Relaxed structures: Pm-3m HoTl(100) on F-43m BeS(110)

6 cells of HoTl(100) on 5 of BeS(110), with [012] along [1-11]; the film is strained by +3.1% and −2.8% in the plane and +0.1% along its normal. The learned potential PET-MAD placed the film on the substrate, for up to three pairs of terminations. DFT then relaxed up to 6 Å on each side of the interface, with the rest of the substrate held and the rest of the film rigid, and the same atoms of each slab alone.

The interface (55 Be, 24 Ho, 55 S and 24 Tl atoms), relaxed in r2SCAN+rVV10:
158
Lattice="-6.8798 4.8647 0 -3.4399 -9.7294 0 0 0 46.08" pbc="T T F"
S -5.162 -6.14 6.727
S -8.602 -1.275 6.727
S -5.162 -1.275 6.727
S -1.722 -1.275 6.727
S -5.162 3.59 6.727
Be -6.882 -5.204 7.218
Be -3.442 -5.204 7.218
Be -6.882 -0.339 7.218
Be -3.442 -0.339 7.218
Be -6.882 4.526 7.218
S -3.438 -8.509 8.534
Be -5.158 -7.295 8.477
S -6.878 -3.645 8.534
S -3.438 -3.645 8.534
Be -8.598 -2.43 8.477
Be -5.158 -2.43 8.477
Be -1.718 -2.43 8.477
S -6.878 1.22 8.534
S -3.438 1.22 8.534
Be -5.158 2.434 8.477
S -5.159 -6.088 10.232
S -8.599 -1.223 10.232
S -5.159 -1.223 10.232
S -1.72 -1.223 10.232
S -5.159 3.641 10.232
Be -6.879 -4.868 10.263
Be -3.439 -4.868 10.263
Be -6.879 -0.004 10.263
Be -3.439 -0.004 10.263
Be -6.879 4.861 10.263
S -3.44 -8.513 11.956
Be -5.16 -7.297 11.956
S -6.88 -3.648 11.956
S -3.44 -3.649 11.956
Be -8.6 -2.432 11.956
Be -5.16 -2.432 11.956
Be -1.72 -2.432 11.956
S -6.88 1.216 11.956
S -3.44 1.216 11.956
Be -5.16 2.432 11.956
S -5.16 -6.081 13.676
Be -6.88 -4.865 13.676
Be -3.44 -4.865 13.676
S -8.6 -1.216 13.676
S -5.16 -1.216 13.676
S -1.72 -1.216 13.676
Be -6.88 0 13.676
Be -3.44 0 13.676
Be 0 0 13.676
S -5.16 3.648 13.676
S -3.44 -8.513 15.396
Be -5.16 -7.297 15.396
S -6.88 -3.648 15.396
S -3.44 -3.649 15.396
Be -8.6 -2.432 15.396
Be -5.16 -2.432 15.396
Be -1.72 -2.432 15.396
S -6.88 1.216 15.396
S -3.44 1.216 15.396
Be -5.16 2.432 15.396
S -5.16 -6.081 17.116
Be -6.88 -4.865 17.116
Be -3.44 -4.865 17.116
S -8.6 -1.216 17.116
S -5.16 -1.216 17.116
S -1.72 -1.216 17.116
Be -6.88 0 17.116
Be -3.44 0 17.116
Be 0 0 17.116
S -5.16 3.649 17.116
S -3.44 -8.513 18.836
Be -5.16 -7.297 18.836
S -6.88 -3.648 18.836
S -3.44 -3.649 18.836
Be -8.6 -2.432 18.836
Be -5.16 -2.432 18.836
Be -1.72 -2.432 18.836
S -6.88 1.216 18.836
S -3.44 1.216 18.836
Be -5.16 2.432 18.836
Be -6.873 -4.879 20.505
S -8.596 -1.206 20.53
S -5.153 -6.077 20.556
Be -3.434 -4.853 20.571
S -5.153 -1.211 20.558
S -1.724 -1.223 20.565
Be -6.872 0.014 20.576
Be -3.438 0.007 20.562
Be -0.016 -0.006 20.555
S -5.163 3.649 20.566
S -6.856 -3.626 22.198
Be -8.613 -2.458 22.202
S -3.471 -8.489 22.273
Be -5.199 -7.28 22.282
S -3.427 -3.662 22.331
Be -5.108 -2.418 22.278
Be -1.703 -2.434 22.297
S -6.869 1.224 22.314
S -3.443 1.221 22.287
Be -5.16 2.418 22.289
Be -6.868 -5.165 23.463
S -8.565 -1.279 23.86
Be -10.287 -4.801 23.964
S -5.118 -1.219 24.004
S -1.703 -1.228 24.046
Be -3.447 0.025 24.027
S -5.197 -6.095 24.098
S -8.606 -6.016 24.051
Be -3.354 -4.917 24.064
Be -6.937 0.038 24.068
Ho -5.239 -8.27 25.909
Ho -3.494 -2.608 25.853
Ho -6.813 3.182 26.203
Ho -6.982 -4.776 26.28
Ho -8.624 -0.942 26.405
Ho -5.177 0.211 26.381
Tl -9.55 -3.732 27.819
Tl -4.39 -5.396 27.931
Tl -6.04 -2.304 27.907
Tl -4.142 2.584 28.001
Tl -2.408 -0.647 28.078
Tl -7.737 1.176 28.361
Ho -5.115 -7.819 29.878
Ho -6.901 -4.594 29.897
Ho -3.503 -3.024 29.861
Ho -8.587 -1.429 29.914
Ho -5.083 0.211 29.927
Ho -6.731 3.599 29.949
Tl -4.27 -5.407 31.788
Tl -9.43 -3.785 31.788
Tl -5.99 -2.164 31.788
Tl -2.55 -0.542 31.788
Tl -7.71 1.079 31.788
Tl -4.27 2.701 31.788
Ho -5.13 -7.839 33.655
Ho -6.85 -4.596 33.655
Ho -3.41 -2.975 33.655
Ho -8.57 -1.353 33.655
Ho -5.13 0.269 33.655
Ho -6.85 3.512 33.655
Tl -4.263 -5.405 35.595
Tl -9.423 -3.783 35.595
Tl -5.983 -2.162 35.595
Tl -2.543 -0.54 35.595
Tl -7.703 1.081 35.595
Tl -4.263 2.703 35.595
Ho -5.126 -7.841 37.449
Ho -6.846 -4.598 37.449
Ho -3.407 -2.976 37.449
Ho -8.566 -1.355 37.449
Ho -5.126 0.267 37.449
Ho -6.846 3.51 37.449
Tl -4.265 -5.412 39.188
Tl -9.425 -3.791 39.188
Tl -5.985 -2.169 39.188
Tl -2.545 -0.547 39.188
Tl -7.705 1.074 39.188
Tl -4.265 2.696 39.188

The strained slab of Pm-3m HoTl(100) alone (24 Ho and 24 Tl atoms), relaxed in r2SCAN+rVV10:
48
Lattice="-6.8798 4.8647 0 -3.4399 -9.7294 0 0 0 26.88" pbc="T T F"
Ho -5.121 -7.786 7.104
Ho -6.84 -4.538 7.104
Ho -3.402 -2.924 7.103
Ho -8.562 -1.299 7.103
Ho -5.124 0.314 7.103
Ho -6.841 3.562 7.104
Tl -4.262 -5.354 8.809
Tl -9.422 -3.733 8.804
Tl -5.983 -2.111 8.814
Tl -2.542 -0.49 8.804
Tl -7.702 1.131 8.809
Tl -4.261 2.753 8.798
Ho -5.123 -7.787 10.731
Ho -6.846 -4.547 10.731
Ho -3.404 -2.921 10.732
Ho -8.564 -1.301 10.732
Ho -5.122 0.325 10.731
Ho -6.843 3.566 10.731
Tl -4.265 -5.353 12.588
Tl -9.425 -3.732 12.588
Tl -5.985 -2.11 12.588
Tl -2.545 -0.488 12.588
Tl -7.705 1.133 12.588
Tl -4.265 2.755 12.588
Ho -5.125 -7.785 14.455
Ho -6.845 -4.542 14.455
Ho -3.405 -2.921 14.455
Ho -8.565 -1.299 14.455
Ho -5.125 0.323 14.455
Ho -6.845 3.566 14.455
Tl -4.258 -5.351 16.395
Tl -9.418 -3.729 16.395
Tl -5.978 -2.108 16.395
Tl -2.538 -0.486 16.395
Tl -7.698 1.135 16.395
Tl -4.258 2.757 16.395
Ho -5.121 -7.787 18.248
Ho -6.841 -4.544 18.248
Ho -3.401 -2.923 18.248
Ho -8.561 -1.301 18.248
Ho -5.121 0.321 18.248
Ho -6.841 3.564 18.248
Tl -4.26 -5.358 19.988
Tl -9.42 -3.737 19.988
Tl -5.98 -2.115 19.988
Tl -2.54 -0.494 19.988
Tl -7.7 1.128 19.988
Tl -4.26 2.749 19.988

The interface (55 Be, 24 Ho, 55 S and 24 Tl atoms), relaxed in r2SCAN+rVV10:
158
Lattice="-6.8798 4.8647 0 -3.4399 -9.7294 0 0 0 48" pbc="T T F"
S -5.162 -6.14 7.29
S -8.602 -1.275 7.29
S -5.162 -1.275 7.29
S -1.722 -1.275 7.29
S -5.162 3.59 7.29
Be -6.882 -5.204 7.782
Be -3.442 -5.204 7.782
Be -6.882 -0.339 7.782
Be -3.442 -0.339 7.782
Be -6.882 4.526 7.782
Be -5.158 -7.295 9.041
Be -8.598 -2.43 9.041
Be -5.158 -2.43 9.041
Be -1.718 -2.43 9.041
Be -5.158 2.434 9.041
S -3.438 -8.509 9.098
S -6.878 -3.645 9.098
S -3.438 -3.645 9.098
S -6.878 1.22 9.098
S -3.438 1.22 9.098
S -5.159 -6.088 10.796
Be -6.879 -4.868 10.827
Be -3.439 -4.868 10.827
S -8.599 -1.223 10.796
S -5.159 -1.223 10.796
S -1.72 -1.223 10.796
Be -6.879 -0.004 10.827
Be -3.439 -0.004 10.827
S -5.159 3.641 10.796
Be -6.879 4.861 10.827
S -3.44 -8.513 12.52
Be -5.16 -7.297 12.52
S -6.88 -3.648 12.52
S -3.44 -3.649 12.52
Be -8.6 -2.432 12.52
Be -5.16 -2.432 12.52
Be -1.72 -2.432 12.52
S -6.88 1.216 12.52
S -3.44 1.216 12.52
Be -5.16 2.432 12.52
S -5.16 -6.081 14.24
Be -6.88 -4.865 14.24
Be -3.44 -4.865 14.24
S -8.6 -1.216 14.24
S -5.16 -1.216 14.24
S -1.72 -1.216 14.24
Be -6.88 0 14.24
Be -3.44 0 14.24
Be 0 0 14.24
S -5.16 3.648 14.24
S -3.44 -8.513 15.96
Be -5.16 -7.297 15.96
S -6.88 -3.648 15.96
S -3.44 -3.649 15.96
Be -8.6 -2.432 15.96
Be -5.16 -2.432 15.96
Be -1.72 -2.432 15.96
S -6.88 1.216 15.96
S -3.44 1.216 15.96
Be -5.16 2.432 15.96
S -5.16 -6.081 17.68
Be -6.88 -4.865 17.68
Be -3.44 -4.865 17.68
S -8.6 -1.216 17.68
S -5.16 -1.216 17.68
S -1.72 -1.216 17.68
Be -6.88 0 17.68
Be -3.44 0 17.68
Be 0 0 17.68
S -5.16 3.649 17.68
S -3.44 -8.513 19.4
Be -5.16 -7.297 19.4
S -6.88 -3.648 19.4
S -3.44 -3.649 19.4
Be -8.6 -2.432 19.4
Be -5.16 -2.432 19.4
Be -1.72 -2.432 19.4
S -6.88 1.216 19.4
S -3.44 1.216 19.4
Be -5.16 2.432 19.4
S -5.16 -6.089 21.117
Be -6.878 -4.869 21.105
Be -3.44 -4.869 21.102
S -8.599 -1.225 21.118
S -5.16 -1.223 21.118
S -1.719 -1.223 21.119
Be -6.879 -0.004 21.101
Be -3.44 -0.004 21.105
S -5.158 3.641 21.118
Be -6.879 4.859 21.101
S -3.441 -8.507 22.83
S -6.875 -3.647 22.839
S -3.438 -3.639 22.831
S -6.878 1.227 22.829
S -3.44 1.22 22.838
Be -5.161 -7.295 22.868
Be -8.595 -2.438 22.869
Be -5.159 -2.425 22.876
Be -1.721 -2.422 22.879
Be -5.158 2.433 22.869
Be -6.871 -5.135 24.241
Be -3.439 -5.144 24.203
Be -6.865 -0.291 24.186
Be -3.448 -0.28 24.231
Be -6.888 4.585 24.206
S -5.149 -6.137 24.607
S -8.594 -1.256 24.595
S -5.162 -1.276 24.619
S -1.724 -1.263 24.618
S -5.162 3.611 24.6
Tl -4.302 -7.597 27.579
Tl -6.032 -4.408 27.61
Tl -2.537 -2.819 27.569
Tl -4.288 0.531 27.607
Tl -7.752 -1.139 27.664
Tl -5.97 3.653 27.659
Ho -1.702 -0.351 29.331
Ho -6.843 -6.82 29.437
Ho -3.451 -5.199 29.396
Ho -8.605 -3.587 29.366
Ho -5.131 -1.949 29.351
Ho -6.865 1.269 29.399
Tl -4.266 -7.663 31.227
Tl -6.025 -4.36 31.233
Tl -2.563 -2.768 31.223
Tl -7.727 -1.16 31.239
Tl -4.275 0.458 31.232
Tl -6.023 3.717 31.241
Ho -6.866 -6.827 33.129
Ho -3.427 -5.205 33.129
Ho -8.586 -3.584 33.129
Ho -5.146 -1.962 33.129
Ho -1.707 -0.341 33.129
Ho -6.866 1.281 33.129
Tl -4.287 -7.638 34.996
Tl -6.006 -4.395 34.996
Tl -2.567 -2.773 34.996
Tl -7.726 -1.152 34.996
Tl -4.287 0.47 34.996
Tl -6.006 3.713 34.996
Ho -6.865 -6.832 36.892
Ho -3.425 -5.211 36.892
Ho -8.585 -3.589 36.892
Ho -5.145 -1.967 36.892
Ho -1.705 -0.346 36.892
Ho -6.865 1.276 36.892
Tl -4.282 -7.642 38.912
Tl -6.002 -4.399 38.912
Tl -2.562 -2.778 38.912
Tl -7.722 -1.156 38.912
Tl -4.282 0.465 38.912
Tl -6.002 3.709 38.912
Ho -6.863 -6.837 40.674
Ho -3.423 -5.216 40.674
Ho -8.583 -3.594 40.674
Ho -5.143 -1.972 40.674
Ho -1.703 -0.351 40.674
Ho -6.863 1.271 40.674

The strained slab of Pm-3m HoTl(100) alone (24 Ho and 24 Tl atoms), relaxed in r2SCAN+rVV10:
48
Lattice="-6.8798 4.8647 0 -3.4399 -9.7294 0 0 0 26.88" pbc="T T F"
Tl -4.304 -7.61 6.953
Tl -5.985 -4.437 6.951
Tl -2.543 -2.815 6.95
Tl -7.743 -1.122 6.953
Tl -4.305 0.499 6.952
Tl -5.983 3.672 6.953
Ho -6.864 -6.833 8.723
Ho -3.425 -5.211 8.722
Ho -8.584 -3.589 8.655
Ho -5.144 -1.969 8.655
Ho -1.705 -0.348 8.655
Ho -6.864 1.275 8.724
Tl -4.276 -7.658 10.551
Tl -6.013 -4.385 10.55
Tl -2.573 -2.764 10.551
Tl -7.716 -1.171 10.551
Tl -4.276 0.45 10.551
Tl -6.013 3.724 10.551
Ho -6.866 -6.832 12.449
Ho -3.426 -5.211 12.449
Ho -8.586 -3.589 12.449
Ho -5.146 -1.968 12.449
Ho -1.706 -0.346 12.449
Ho -6.866 1.275 12.449
Tl -4.286 -7.643 14.317
Tl -6.006 -4.4 14.317
Tl -2.566 -2.778 14.317
Tl -7.726 -1.157 14.317
Tl -4.286 0.465 14.317
Tl -6.006 3.708 14.317
Ho -6.864 -6.838 16.213
Ho -3.424 -5.216 16.213
Ho -8.584 -3.594 16.213
Ho -5.144 -1.973 16.213
Ho -1.704 -0.351 16.213
Ho -6.864 1.27 16.213
Tl -4.281 -7.648 18.232
Tl -6.001 -4.404 18.232
Tl -2.561 -2.783 18.232
Tl -7.721 -1.161 18.232
Tl -4.281 0.46 18.232
Tl -6.001 3.703 18.232
Ho -6.862 -6.843 19.994
Ho -3.422 -5.221 19.994
Ho -8.582 -3.599 19.994
Ho -5.142 -1.978 19.994
Ho -1.702 -0.356 19.994
Ho -6.862 1.265 19.994
